Relaxed point defects in Li2ZnSiTe4 (I-42m)

Each is one defect in a periodic cell, named by the atoms that it adds and removes. Nearby atoms may have rearranged, and its site needn't be the most stable one. Unless it was free, the lattice is the bulk crystal's, which may come from another functional.

One Te vacancy (Li12Si6Te23Zn6, charge +2), relaxed in r2SCAN+rVV10:
47
Lattice="8.9442 2.9814 6.3862 2.9814 8.9442 -6.3862 -2.9814 8.9442 6.3862" pbc="T T T"
Li 5.921 8.899 -3.045
Li 2.974 11.924 -3.024
Te 4.329 7.469 -1.5
Te 1.544 10.322 -1.518
Te 7.493 10.409 -1.513
Te 4.438 13.522 -1.483
Te 1.504 4.401 -1.444
Si 8.85 8.873 -0.018
Si 2.977 8.953 0.039
Zn 5.97 11.953 0.041
Si 2.964 14.92 0.017
Zn -0.023 6.091 0.106
Te 7.463 7.469 1.531
Te 4.435 10.362 1.518
Te 1.529 13.484 1.495
Te 4.307 16.46 1.512
Te 4.458 4.434 1.569
Te 1.571 7.556 1.599
Te 10.224 10.283 1.565
Te 7.492 13.523 1.558
Li -0.043 9.033 3.137
Li 2.989 11.915 3.118
Li 2.981 6.005 3.234
Li 5.957 8.942 3.207
Li 8.887 11.951 3.208
Li -0.028 14.882 3.153
Li 5.883 14.981 3.168
Te -1.399 7.426 4.84
Te 4.522 13.319 4.827
Te 7.361 16.491 4.832
Te 7.429 4.55 4.871
Te 4.582 7.376 4.893
Te 1.459 10.456 4.915
Te 7.395 10.479 4.868
Si 0.425 12.332 6.035
Zn 8.498 20.396 6.054
Zn 3.045 14.934 6.316
Zn 8.935 14.926 6.322
Si 5.971 5.936 6.426
Si 5.976 11.925 6.363
Zn 3.117 8.905 6.481
Te 7.395 13.384 7.841
Te 7.533 7.278 7.9
Te 4.629 10.48 7.942
Li 6.077 8.86 9.55
Li 6.005 14.877 9.513
Li 3.057 11.873 9.588

One Te vacancy (Li12Si6Te23Zn6, charge -2), relaxed in r2SCAN+rVV10:
47
Lattice="8.9442 2.9814 6.3862 2.9814 8.9442 -6.3862 -2.9814 8.9442 6.3862" pbc="T T T"
Li 2.881 11.45 -3.418
Li 5.712 9.886 -3.172
Te 4.904 12.514 -2.26
Te 4.525 7.715 -1.638
Te 1.634 4.411 -1.488
Te 1.477 10.247 -1.486
Te 7.767 10.324 -1.365
Si 3.272 15.113 -0.106
Zn 0.037 5.858 -0.015
Si 2.975 8.844 0.005
Zn 5.936 11.76 -0.045
Zn 0.19 11.979 0.079
Si 2.858 2.823 0.257
Te 4.551 4.533 1.335
Te 7.537 7.401 1.51
Te 4.389 10.268 1.541
Te 7.273 13.524 1.547
Te 1.736 13.585 1.455
Te 1.551 7.425 1.552
Te 10.36 10.291 1.71
Te 4.109 16.85 1.758
Li 5.833 15.263 3.13
Li 5.898 3.115 3.175
Li 3.049 5.756 3.17
Li 5.859 8.755 3.246
Li 0.062 9.002 3.242
Li 2.988 11.949 3.152
Li 8.736 11.908 3.201
Li 0.195 14.834 3.266
Te 4.675 13.36 4.737
Te 7.301 4.67 4.941
Te -1.496 7.62 4.928
Te 7.33 10.369 4.908
Te 1.449 10.616 4.867
Te 7.547 16.416 4.914
Te 4.266 7.388 5.005
Zn 8.413 20.53 6.112
Zn 3.053 14.925 6.178
Si 6.009 11.958 6.38
Si 5.775 6.003 6.466
Zn 2.822 9.12 6.531
Si 6.089 17.747 6.476
Te 4.58 10.589 7.95
Te 7.473 13.371 7.889
Te 7.383 7.289 7.963
Li 6.071 9.035 9.628
Li 6.059 14.902 9.627

One Te vacancy (Li12Si6Te23Zn6, charge +1, atomic moments summing to 0.5 μB), loosely relaxed in r2SCAN+rVV10:
47
Lattice="8.9442 2.9814 6.3862 2.9814 8.9442 -6.3862 -2.9814 8.9442 6.3862" pbc="T T T"
Li 5.925 8.96 -3.085
Li 3.013 11.906 -3.045
Te 1.588 4.429 -1.514
Te 4.375 7.504 -1.507
Te 1.545 10.337 -1.515
Te 7.515 10.431 -1.517
Te 4.452 13.539 -1.496
Zn 0.04 5.974 0.002
Si 2.975 8.938 0.033
Si 8.859 8.89 -0.013
Zn 5.959 11.95 0.043
Si 2.951 14.925 -0.001
Te 4.449 4.434 1.543
Te 7.464 7.481 1.519
Te 4.41 10.373 1.526
Te 1.534 13.484 1.486
Te 4.298 16.461 1.495
Te 1.556 7.522 1.557
Te 10.264 10.301 1.559
Te 7.492 13.518 1.565
Li 3.037 5.999 3.197
Li 5.952 8.946 3.214
Li 0.046 9.038 3.177
Li 8.893 11.938 3.219
Li 3.002 11.966 3.152
Li 0.024 14.903 3.171
Li 5.882 14.999 3.163
Te -1.401 7.425 4.806
Te 7.367 16.494 4.842
Te 7.426 4.561 4.857
Te 4.572 7.385 4.915
Te 1.493 10.528 4.869
Te 7.399 10.474 4.886
Te 4.557 13.344 4.851
Zn 8.516 20.425 6.033
Zn 8.918 14.91 6.348
Si 5.974 5.936 6.425
Zn 3.022 8.972 6.388
Si 5.979 11.921 6.387
Si 0.084 11.979 6.362
Zn 3 14.882 6.358
Te 7.54 7.267 7.901
Te 4.602 10.466 7.93
Te 7.394 13.373 7.889
Li 6.066 8.856 9.524
Li 3.033 11.927 9.547
Li 6.014 14.946 9.562

One Te vacancy (Li12Si6Te23Zn6, charge -1, atomic moments summing to 0.5 μB), relaxed in r2SCAN+rVV10:
47
Lattice="8.9442 2.9814 6.3862 2.9814 8.9442 -6.3862 -2.9814 8.9442 6.3862" pbc="T T T"
Li 5.8 9.49 -3.515
Li 3.148 11.795 -3.245
Te 4.486 7.661 -1.659
Te 1.588 10.369 -1.568
Te 4.509 13.397 -1.601
Te 7.573 10.42 -1.541
Te 1.651 4.347 -1.375
Zn 0.07 5.917 -0.004
Si 3.015 8.932 -0.037
Zn 0.024 11.893 -0.004
Zn 5.99 11.912 -0.019
Si 3.005 14.919 -0.007
Si 2.838 2.768 0.388
Te 4.482 4.477 1.486
Te 7.472 7.436 1.459
Te 1.598 7.53 1.514
Te 4.427 10.359 1.501
Te 1.539 13.436 1.508
Te 10.284 10.25 1.591
Te 7.483 13.502 1.564
Te 4.294 16.532 1.622
Li 6.032 3.103 3.181
Li 3.085 5.966 3.193
Li 5.959 8.892 3.197
Li 0.05 9.004 3.222
Li 2.921 11.849 3.202
Li 8.903 11.925 3.221
Li 5.886 15.012 3.161
Li 0.06 14.822 3.29
Te -1.479 7.465 4.834
Te 4.564 13.304 4.784
Te 7.443 4.624 4.928
Te 7.407 10.446 4.893
Te 7.412 16.434 4.859
Te 4.515 7.435 4.968
Te 1.375 10.548 4.969
Zn 8.487 20.453 6.071
Zn 2.956 14.877 6.244
Zn 2.908 9.007 6.431
Si 5.963 11.907 6.378
Si 5.916 17.809 6.351
Si 5.946 5.99 6.458
Te 4.549 10.504 7.925
Te 7.4 13.338 7.882
Te 7.485 7.322 7.974
Li 5.997 8.926 9.565
Li 6.075 14.99 9.592

One Li vacancy (Li11Si6Te24Zn6, charge -1), loosely relaxed in r2SCAN+rVV10:
47
Lattice="8.9442 2.9814 6.3862 2.9814 8.9442 -6.3862 -2.9814 8.9442 6.3862" pbc="T T T"
Li 2.969 5.959 -3.192
Li 5.885 8.984 -3.229
Te 1.687 10.413 -1.614
Te 4.227 13.427 -1.603
Te 1.562 4.4 -1.505
Te 4.411 7.495 -1.51
Te 7.495 10.363 -1.535
Zn 0.098 11.899 -0.083
Zn 5.859 11.962 -0.09
Si 2.975 2.959 0.035
Si 2.933 8.926 -0.022
Si 8.954 8.968 -0.005
Si 3.003 14.925 -0.014
Zn 0.033 0.096 0.09
Te 4.445 4.392 1.523
Te 1.544 7.473 1.525
Te 7.543 7.52 1.518
Te 4.391 10.344 1.496
Te 10.352 10.406 1.535
Te 1.562 13.5 1.514
Te 7.446 13.465 1.467
Te 4.395 16.377 1.532
Te 1.489 1.72 1.618
Li 2.942 5.871 3.224
Li 0.004 8.929 3.2
Li 5.952 8.939 3.195
Li 2.985 11.919 3.175
Li 8.929 11.989 3.222
Li 5.973 14.935 3.189
Te 4.497 7.369 4.848
Te 7.379 4.538 4.873
Te -1.45 7.457 4.923
Te 1.431 10.502 4.876
Te 7.426 10.46 4.887
Te 4.558 13.341 4.857
Te 7.414 16.488 4.864
Si 5.946 5.977 6.402
Zn 2.991 8.945 6.381
Si 5.996 11.912 6.38
Zn 2.999 14.899 6.388
Zn 8.892 8.838 6.464
Te 4.591 10.471 7.906
Te 7.44 13.362 7.861
Te 7.426 7.219 7.992
Li 6.065 8.92 9.568
Li 3.011 11.891 9.587
Li 5.991 14.882 9.581

One Zn vacancy (Li12Si6Te24Zn5, charge -1, atomic moments summing to 0.6 μB), relaxed in r2SCAN+rVV10:
47
Lattice="8.9442 2.9814 6.3862 2.9814 8.9442 -6.3862 -2.9814 8.9442 6.3862" pbc="T T T"
Li 5.915 9.002 -3.285
Li 3 11.932 -3.253
Te 1.534 4.43 -1.564
Te 4.403 7.51 -1.567
Te 7.533 10.351 -1.576
Te 1.557 10.362 -1.548
Te 4.424 13.456 -1.53
Si 2.959 3 0.007
Zn 5.947 5.971 -0.025
Si 2.985 8.935 -0.026
Zn 0.023 11.915 0.01
Zn 6.003 11.914 -0.04
Si 2.982 14.906 -0.022
Te 1.54 1.598 1.436
Te 10.366 10.358 1.426
Te 4.423 4.446 1.501
Te 1.548 7.522 1.5
Te 7.517 7.481 1.489
Te 4.443 10.337 1.484
Te 1.602 13.431 1.533
Te 7.504 13.482 1.517
Te 4.413 16.313 1.547
Li 8.971 11.882 3.123
Li -0.03 14.91 3.092
Li 8.846 5.877 3.234
Li 2.982 5.976 3.191
Li 5.979 8.91 3.191
Li 3.015 11.863 3.179
Li 5.972 14.893 3.193
Li 6.026 3.12 3.255
Li -0.07 8.835 3.264
Te 4.497 7.434 4.889
Te 1.414 10.503 4.865
Te 7.378 10.522 4.861
Te 4.528 13.346 4.863
Te 7.424 16.435 4.85
Te 7.46 4.486 5.117
Te -1.504 7.459 5.115
Si 5.956 5.98 6.379
Zn 8.926 8.939 6.369
Zn 2.945 8.97 6.425
Si 5.957 11.933 6.407
Si 5.985 17.877 6.375
Te 7.352 7.446 7.921
Te 4.526 10.533 7.944
Te 7.398 13.344 7.93
Li 6.052 9.049 9.654

One Si vacancy (Li12Si5Te24Zn6, charge -4), relaxed in r2SCAN+rVV10:
47
Lattice="8.9442 2.9814 6.3862 2.9814 8.9442 -6.3862 -2.9814 8.9442 6.3862" pbc="T T T"
Zn 2.957 8.942 -6.257
Li 2.833 11.921 -3.137
Te 1.563 4.386 -1.505
Te 4.411 7.536 -1.527
Te 1.602 10.299 -1.547
Te 7.491 10.425 -1.484
Te 4.375 13.459 -1.5
Zn 0.119 11.804 -0.213
Zn 5.885 6.08 -0.13
Si 8.918 8.993 0.032
Si 2.958 14.883 -0.006
Zn 0.125 6.066 0.16
Zn 5.813 11.863 0.178
Te 4.429 4.384 1.513
Te 7.511 7.548 1.542
Te 1.515 13.465 1.469
Te 7.486 13.526 1.456
Te 4.435 16.351 1.456
Te 1.577 1.563 1.59
Te 1.588 7.522 1.557
Te 4.366 10.378 1.554
Te 10.326 10.389 1.625
Li 2.834 5.912 3.125
Li 0.008 8.816 3.134
Li 5.962 9.123 3.132
Li 3.105 11.978 3.138
Li 5.945 14.906 3.219
Li 8.892 12.087 3.255
Li 0.133 14.905 3.27
Li 3.008 17.775 3.273
Te 4.552 7.364 4.727
Te 1.428 10.507 4.802
Te 7.411 4.515 4.875
Te -1.482 7.433 4.919
Te 7.445 10.467 4.896
Te 4.544 13.361 4.946
Te 7.362 16.498 4.903
Si 5.94 5.985 6.346
Zn 3.002 8.914 6.257
Si 0.014 11.905 6.391
Si 6.015 11.899 6.376
Te 7.39 7.388 7.829
Te 4.543 10.441 7.869
Te 7.408 13.348 7.892
Li 5.991 8.901 9.586
Li 2.993 11.882 9.571
Li 5.984 14.907 9.557

One Si vacancy (Li12Si5Te24Zn6, charge -3, atomic moments summing to 0.6 μB), relaxed in r2SCAN+rVV10:
47
Lattice="8.9442 2.9814 6.3862 2.9814 8.9442 -6.3862 -2.9814 8.9442 6.3862" pbc="T T T"
Zn 2.977 8.946 -6.29
Li 2.768 11.828 -3.152
Te 4.333 13.436 -1.561
Te 1.597 4.415 -1.509
Te 7.485 10.389 -1.504
Te 4.399 7.58 -1.382
Te 1.593 10.287 -1.38
Zn 5.929 6.046 -0.113
Si 8.924 8.997 0.045
Si 2.957 14.882 -0.026
Zn 0.129 6.08 0.083
Zn 5.799 11.838 0.07
Te 7.464 13.497 1.433
Te 4.437 16.334 1.436
Te 4.457 4.37 1.522
Te 7.54 7.531 1.549
Te 1.505 13.501 1.478
Te 1.584 1.552 1.589
Te 1.577 7.531 1.581
Te 4.366 10.369 1.569
Te 10.346 10.408 1.615
Li 2.901 5.901 3.125
Li -0.014 8.88 3.141
Li 5.98 9.061 3.139
Li 3.024 11.973 3.137
Li 8.95 12.151 3.244
Li 5.957 14.916 3.203
Li 0.181 14.985 3.291
Li 2.973 17.709 3.268
Te 4.55 7.365 4.746
Te 1.415 10.509 4.817
Te 7.411 4.513 4.871
Te -1.469 7.426 4.889
Te 7.455 10.504 4.861
Te 4.545 13.347 4.896
Te 7.357 16.513 4.896
Zn 8.991 14.833 6.223
Si 5.944 5.975 6.342
Zn 2.998 8.923 6.266
Si 0.019 11.914 6.406
Si 6.002 11.908 6.365
Te 7.407 7.391 7.825
Te 4.555 10.435 7.852
Te 7.37 13.359 7.898
Li 5.992 8.904 9.573
Li 3.008 11.859 9.577
Li 5.99 14.918 9.594

One interstitial Te atom (Li12Si6Te25Zn6, charge -2), loosely relaxed in r2SCAN+rVV10:
49
Lattice="8.9442 2.9814 6.3862 2.9814 8.9442 -6.3862 -2.9814 8.9442 6.3862" pbc="T T T"
Li 3.16 11.9 -3.142
Li 6.017 9.009 -3.047
Te 1.319 4.15 -1.869
Te 7.706 10.616 -1.762
Te 4.42 7.497 -1.551
Te 1.584 10.347 -1.579
Te 4.548 13.53 -1.48
Si 3.002 8.916 -0.038
Zn 6.118 11.889 -0.028
Si 3.033 14.868 0.05
Zn 5.919 5.99 0.128
Zn 0.09 17.788 0.161
Te 3.967 4.199 1.069
Te 7.784 7.89 1.071
Te 1.56 7.419 1.387
Te 1.576 1.401 1.547
Te 4.48 10.321 1.46
Te 1.609 13.359 1.498
Te 10.57 10.294 1.561
Te 7.564 13.374 1.686
Te 4.313 16.234 1.752
Te 5.746 6.184 2.719
Li 8.435 5.88 2.914
Li 5.839 3.546 3.019
Li -0.007 8.826 3.052
Li 3.155 6.106 3.231
Li 5.921 8.761 3.202
Li 9.026 11.743 3.215
Li 3.019 11.785 3.248
Li 0.065 14.715 3.261
Li 6.002 14.837 3.312
Te 7.613 16.532 4.629
Te 1.455 10.211 4.819
Te -1.36 7.364 4.917
Te 7.337 10.421 4.865
Te 4.486 13.341 4.93
Te 7.462 4.419 5.16
Te 4.438 7.554 5.444
Si -0.262 11.612 6.081
Si 6.285 18.14 6.093
Zn 9.008 8.774 6.216
Zn 8.955 14.922 6.286
Si 5.966 11.922 6.396
Si 6.022 5.93 6.6
Zn 2.857 9.059 6.84
Te 7.375 13.423 7.86
Te 7.571 7.384 7.994
Te 4.514 10.756 8.112
Li 6.137 9.072 9.437

One interstitial Te atom (Li12Si6Te25Zn6, charge -1, atomic moments summing to 0.6 μB), relaxed in r2SCAN+rVV10:
49
Lattice="8.9442 2.9814 6.3862 2.9814 8.9442 -6.3862 -2.9814 8.9442 6.3862" pbc="T T T"
Li 6.051 8.952 -3.103
Li 3.223 11.837 -3.139
Te 1.352 4.187 -1.84
Te 7.699 10.548 -1.741
Te 4.41 7.501 -1.575
Te 1.584 10.347 -1.589
Te 4.568 13.49 -1.479
Si 2.996 8.922 -0.055
Zn 6.14 11.868 -0.021
Si 3.048 14.856 0.009
Zn 5.885 6.015 0.107
Zn 0.136 17.742 0.154
Te 4.017 4.243 1.14
Te 7.725 7.82 1.157
Te 1.519 7.46 1.37
Te 4.462 10.344 1.435
Te 1.654 1.412 1.488
Te 10.539 10.256 1.527
Te 1.616 13.382 1.476
Te 7.59 13.308 1.725
Te 4.391 16.24 1.653
Te 5.547 6.331 2.869
Li 8.413 5.896 3.014
Li -0.062 8.849 3.024
Li 5.844 3.557 3.122
Li 5.968 8.914 3.146
Li 2.965 6.139 3.235
Li 3.053 11.847 3.187
Li 0.066 14.73 3.226
Li 9.053 11.69 3.252
Li 6.001 14.818 3.274
Te 7.587 16.492 4.636
Te 1.47 10.264 4.718
Te -1.351 7.34 4.879
Te 7.334 10.433 4.906
Te 4.47 13.368 4.923
Te 7.495 4.394 5.174
Te 4.558 7.476 5.503
Si -0.177 11.665 6.05
Si 6.24 18.047 6.102
Zn 8.99 8.773 6.25
Zn 8.963 14.909 6.289
Si 5.947 11.951 6.396
Si 6.103 5.846 6.692
Zn 2.81 9.141 6.728
Te 7.336 13.457 7.871
Te 7.613 7.35 8.057
Te 4.472 10.748 8.074
Li 6.089 9.05 9.424

One interstitial Zn atom (Li12Si6Te24Zn7, charge +1, atomic moments summing to 0.6 μB), relaxed in r2SCAN+rVV10:
49
Lattice="8.9442 2.9814 6.3862 2.9814 8.9442 -6.3862 -2.9814 8.9442 6.3862" pbc="T T T"
Li 2.928 6.008 -3.196
Li 6.003 8.989 -3.174
Li 3.057 11.914 -3.186
Te 4.358 7.595 -1.572
Te 7.496 10.523 -1.557
Te 1.628 4.419 -1.498
Te 1.576 10.41 -1.533
Te 4.379 13.512 -1.483
Zn 5.76 5.992 -0.065
Zn 0.043 0.087 -0.018
Zn 0.075 5.909 0.033
Si 2.976 8.982 0.013
Si 8.943 9.193 -0.014
Zn 5.958 12.023 0.038
Si 2.99 14.958 0.039
Zn 0.238 11.968 0.087
Te 7.508 7.61 1.431
Te 1.621 1.569 1.514
Te 1.543 7.574 1.532
Te 4.482 10.347 1.517
Te 10.39 10.507 1.539
Te 4.404 4.455 1.567
Te 7.539 13.52 1.563
Te 1.598 13.564 1.607
Te 4.408 16.362 1.553
Li 3.024 11.903 3.119
Li 2.919 5.977 3.206
Li 5.948 14.936 3.208
Li 5.912 8.883 3.286
Li 8.903 11.947 3.258
Li 0.09 8.954 3.36
Te 7.419 4.581 4.85
Te 7.47 10.344 4.843
Te 4.505 7.34 4.888
Te -1.451 7.394 4.885
Te 1.543 10.538 4.908
Te 4.484 13.345 4.933
Te 7.425 16.551 4.954
Si 5.986 5.97 6.4
Zn 2.986 8.886 6.42
Si 5.994 11.681 6.436
Si 0.067 11.936 6.397
Zn 6.014 14.858 6.429
Te 7.456 7.344 7.915
Te 7.536 13.344 7.904
Te 4.496 10.345 7.996
Li 6.075 8.892 9.543
Li 3.053 11.976 9.545
Li 6.037 14.951 9.601

Te in place of one Li atom (Li11Si6Te25Zn6, charge +1), loosely relaxed in r2SCAN+rVV10:
48
Lattice="8.9442 2.9814 6.3862 2.9814 8.9442 -6.3862 -2.9814 8.9442 6.3862" pbc="T T T"
Te 2.582 11.322 -3.909
Li 2.906 6.155 -3.157
Li 5.916 8.998 -3.096
Te 1.584 4.431 -1.584
Te 7.485 10.419 -1.486
Te 4.388 7.562 -1.432
Te 4.188 13.337 -1.372
Te 1.38 10.293 -1.151
Zn 0.171 6.153 -0.159
Zn 5.985 5.988 0.037
Si 8.89 8.967 0.026
Zn 5.908 11.945 0.047
Si 2.987 14.933 0.095
Si 3.027 8.937 0.185
Zn -0.04 12.069 0.249
Te 1.768 1.277 1.075
Te 4.46 4.36 1.528
Te 10.316 10.458 1.473
Te 7.451 13.55 1.523
Te 1.596 7.43 1.631
Te 7.517 7.529 1.563
Te 4.4 16.447 1.556
Te 4.464 10.367 1.652
Te 1.53 13.626 1.696
Li 0.009 8.896 3.217
Li 3.036 12.003 3.172
Li 9.017 12.094 3.153
Li 5.915 14.977 3.238
Li 2.805 5.632 3.255
Li 5.951 8.865 3.274
Te 7.322 4.537 4.742
Te 4.347 7.294 4.715
Te -1.399 7.261 4.778
Te 1.501 10.507 4.76
Te 7.411 10.538 4.782
Te 4.545 13.359 4.911
Te 7.36 16.439 4.968
Si 5.785 5.897 6.213
Si 0.149 12.011 6.244
Zn 2.979 8.923 6.325
Si 6.009 11.925 6.38
Te 7.272 7.49 7.582
Te 4.643 10.359 7.833
Te 7.374 13.304 7.991
Li 3.035 11.751 9.5
Li 5.962 8.771 9.64
Li 5.967 14.918 9.566
Zn 5.82 11.745 12.474

Te in place of one Li atom (Li11Si6Te25Zn6, charge +3), relaxed in r2SCAN+rVV10:
48
Lattice="8.9442 2.9814 6.3862 2.9814 8.9442 -6.3862 -2.9814 8.9442 6.3862" pbc="T T T"
Te 2.105 10.942 -4.125
Li 2.925 5.887 -3.053
Li 6.242 8.845 -2.75
Te 4.143 13.336 -1.628
Te 4.481 7.398 -1.472
Te 1.575 4.225 -1.387
Te 1.427 10.307 -1.424
Te 7.584 10.565 -1.348
Si 2.891 14.911 -0.16
Zn 0.245 6.057 -0.075
Si 3.206 8.952 0.015
Zn 5.875 12.123 -0.031
Si 8.854 8.988 0.149
Te 4.275 16.609 1.256
Te 1.994 0.99 1.458
Te 1.678 7.609 1.491
Te 4.482 10.469 1.511
Te 1.528 13.612 1.505
Te 7.179 13.891 1.541
Te 4.513 4.249 1.613
Te 7.498 7.484 1.632
Te 10.327 10.347 1.686
Li 8.678 12.072 3.024
Li 2.855 5.73 3.14
Li 3.01 12.044 3.083
Li 0.046 8.947 3.157
Li 5.961 8.985 3.173
Li 5.563 15.21 3.329
Te 4.444 7.359 4.635
Te -1.491 7.383 4.684
Te 1.516 10.54 4.7
Te 7.48 10.432 4.829
Te 4.559 13.284 4.892
Te 7.213 16.517 4.95
Te 7.391 4.574 5.075
Zn 3.105 9.043 6.139
Si 5.768 6.078 6.308
Si 6.084 11.899 6.335
Si 0.196 11.819 6.39
Zn 8.888 20.583 6.361
Zn 3.061 14.804 6.501
Zn 8.827 15.116 6.473
Te 4.698 10.358 7.797
Te 7.272 7.566 7.868
Te 7.46 13.337 7.876
Li 3.223 11.79 9.627
Li 5.968 14.809 9.607
Li 5.814 8.846 9.733

Te in place of one Li atom (Li11Si6Te25Zn6, charge -1), loosely relaxed in r2SCAN+rVV10:
48
Lattice="8.9442 2.9814 6.3862 2.9814 8.9442 -6.3862 -2.9814 8.9442 6.3862" pbc="T T T"
Li 2.864 6.199 -3.169
Li 5.64 9.394 -3.109
Te 1.523 4.457 -1.689
Te 4.367 7.634 -1.517
Te 7.432 10.435 -1.426
Te 1.586 10.506 -1.355
Te 4.624 13.872 -0.846
Si 8.93 8.993 0.002
Zn -0.027 5.798 0.063
Si 2.885 8.927 0.088
Zn 5.975 11.851 0.303
Si 2.741 15.047 0.274
Te 1.597 1.435 0.981
Te 4.535 4.355 1.232
Te 7.519 7.51 1.476
Te 10.305 10.524 1.472
Te 1.55 7.351 1.564
Te 7.551 13.526 1.649
Te 4.348 10.285 1.655
Te 1.343 13.531 1.708
Te 4.203 16.551 1.744
Li 2.965 5.564 3.044
Li 3.031 12.038 3.14
Li 8.879 5.934 3.162
Li 0 8.802 3.207
Li 5.945 15.036 3.163
Te 1.433 3.266 3.279
Li 6.001 8.886 3.25
Li 9.017 12.036 3.359
Te 7.128 4.557 4.644
Te 1.533 10.455 4.659
Te 4.412 7.369 4.776
Te 4.653 13.33 4.814
Te -1.529 7.324 4.85
Te 7.449 10.434 4.904
Te 7.391 16.471 4.924
Si 0.077 11.941 6.072
Zn 3.05 14.954 6.215
Si 5.843 5.977 6.332
Zn 2.875 8.869 6.372
Si 5.958 11.83 6.39
Zn 8.844 14.856 6.503
Te 7.543 7.016 7.864
Te 4.571 10.315 7.883
Te 7.325 13.238 7.983
Li 2.844 11.758 9.423
Li 6.126 8.671 9.478
Zn 5.684 11.94 12.446

Te in place of one Li atom (Li11Si6Te25Zn6, charge -3), relaxed in r2SCAN+rVV10:
48
Lattice="8.9442 2.9814 6.3862 2.9814 8.9442 -6.3862 -2.9814 8.9442 6.3862" pbc="T T T"
Li 5.749 9.049 -3.252
Li 2.964 6.292 -3.148
Te 1.7 10.949 -2.947
Te 1.72 4.359 -1.753
Te 7.582 10.319 -1.679
Te 4.033 13.372 -1.57
Te 4.445 7.617 -1.385
Te 1.358 9.715 -0.477
Zn 5.906 11.995 -0.333
Si 3.024 14.984 0.04
Zn -0.016 0.21 0.094
Zn 0.132 11.93 0.283
Si 3.376 8.574 0.865
Te 7.279 13.541 1.223
Te 4.537 4.373 1.387
Te 1.509 1.901 1.486
Te 7.573 7.582 1.471
Te 10.254 10.552 1.498
Te 4.423 16.511 1.519
Te 4.776 10.756 1.574
Te 1.113 6.92 1.687
Te 1.567 13.706 1.686
Li 8.707 12.176 3.008
Li 2.809 5.569 3.134
Li 5.913 8.982 3.104
Li 3.135 12.066 3.128
Li 6.047 15.003 3.143
Li 8.86 6.004 3.196
Li -0.006 8.795 3.161
Te 4.395 7.291 4.549
Te 1.572 10.474 4.652
Te 7.396 10.517 4.727
Te 7.34 4.523 4.766
Te 4.652 13.41 4.872
Te 7.591 16.408 4.921
Te -1.469 7.517 5.009
Zn 8.956 8.826 6.069
Si 5.838 5.997 6.216
Zn 3.04 8.878 6.195
Si 0.14 11.88 6.233
Zn 3.057 14.964 6.297
Si 6.051 17.909 6.319
Si 6.028 11.886 6.357
Te 7.384 7.38 7.575
Te 4.615 10.357 7.792
Te 7.282 13.308 8.035
Li 3.084 11.835 9.433
Li 6.25 8.884 9.544

Te in place of one Li atom (Li11Si6Te25Zn6, charge +2, atomic moments summing to 0.6 μB), relaxed in r2SCAN+rVV10:
48
Lattice="8.9442 2.9814 6.3862 2.9814 8.9442 -6.3862 -2.9814 8.9442 6.3862" pbc="T T T"
Te 2.335 11.176 -3.994
Li 2.91 6.009 -3.122
Li 6.073 8.861 -2.928
Te 1.559 4.338 -1.484
Te 4.16 13.316 -1.522
Te 4.402 7.471 -1.438
Te 7.529 10.449 -1.433
Te 1.389 10.25 -1.229
Zn 0.209 6.129 -0.116
Zn 5.891 12.006 -0.01
Si 2.941 14.917 -0.048
Si 3.107 8.919 0.149
Si 8.895 8.965 0.079
Zn -0.056 12.087 0.171
Te 1.852 1.227 1.358
Te 4.345 16.505 1.373
Te 7.34 13.696 1.503
Te 4.505 4.312 1.567
Te 1.64 7.483 1.612
Te 7.519 7.501 1.586
Te 4.473 10.417 1.597
Te 10.32 10.407 1.577
Te 1.546 13.609 1.599
Li 3.012 12.012 3.145
Li 8.87 12.094 3.069
Li 2.869 5.658 3.228
Li 0.01 8.905 3.192
Li 5.993 8.937 3.214
Li 5.772 15.097 3.24
Te 4.416 7.341 4.656
Te 1.468 10.526 4.742
Te -1.46 7.343 4.76
Te 7.458 10.517 4.803
Te 7.363 4.54 4.873
Te 4.55 13.341 4.883
Te 7.312 16.459 4.954
Si 5.791 5.975 6.226
Zn 3.026 8.972 6.211
Si 0.154 11.945 6.33
Si 6.033 11.929 6.35
Zn 8.844 20.704 6.272
Zn 3.033 14.878 6.455
Te 7.248 7.568 7.692
Te 4.649 10.367 7.79
Te 7.415 13.317 7.937
Li 3.117 11.752 9.568
Li 5.966 14.862 9.58
Li 5.879 8.849 9.686

Te in place of one Li atom (Li11Si6Te25Zn6, charge -2, atomic moments summing to 0.5 μB), relaxed in r2SCAN+rVV10:
48
Lattice="8.9442 2.9814 6.3862 2.9814 8.9442 -6.3862 -2.9814 8.9442 6.3862" pbc="T T T"
Li 5.759 9.075 -3.287
Li 2.936 6.277 -3.187
Te 1.639 11.065 -3.093
Te 1.73 4.397 -1.714
Te 7.547 10.321 -1.654
Te 3.995 13.311 -1.556
Te 4.468 7.58 -1.43
Te 1.254 9.821 -0.648
Zn 5.851 11.933 -0.269
Zn 0.118 5.909 -0.223
Si 3.008 14.971 0.034
Zn 0.01 0.216 0.056
Zn 0.049 11.995 0.32
Si 3.234 8.696 0.528
Te 7.256 13.522 1.235
Te 4.568 4.364 1.401
Te 1.511 1.907 1.469
Te 7.596 7.563 1.482
Te 10.267 10.562 1.469
Te 4.4 16.49 1.526
Te 4.681 10.552 1.606
Te 1.449 7.069 1.675
Te 1.571 13.687 1.695
Li 8.7 12.154 2.98
Li 3.116 12.029 3.145
Li 6.036 14.998 3.143
Li 2.874 5.474 3.239
Li 8.911 6.015 3.215
Li 0.045 8.787 3.174
Li 5.982 8.907 3.197
Te 4.375 7.287 4.605
Te 1.561 10.475 4.676
Te 7.35 4.546 4.765
Te 7.42 10.504 4.777
Te 4.655 13.39 4.862
Te 7.555 16.413 4.921
Te -1.461 7.489 4.97
Si 5.848 5.991 6.225
Zn 3.018 8.889 6.238
Si 0.154 11.896 6.245
Zn 3.091 14.945 6.334
Si 6.035 17.918 6.323
Si 6.019 11.882 6.374
Te 7.385 7.442 7.569
Te 4.6 10.37 7.815
Te 7.307 13.281 8.053
Li 3.077 11.832 9.478
Li 6.177 8.871 9.559
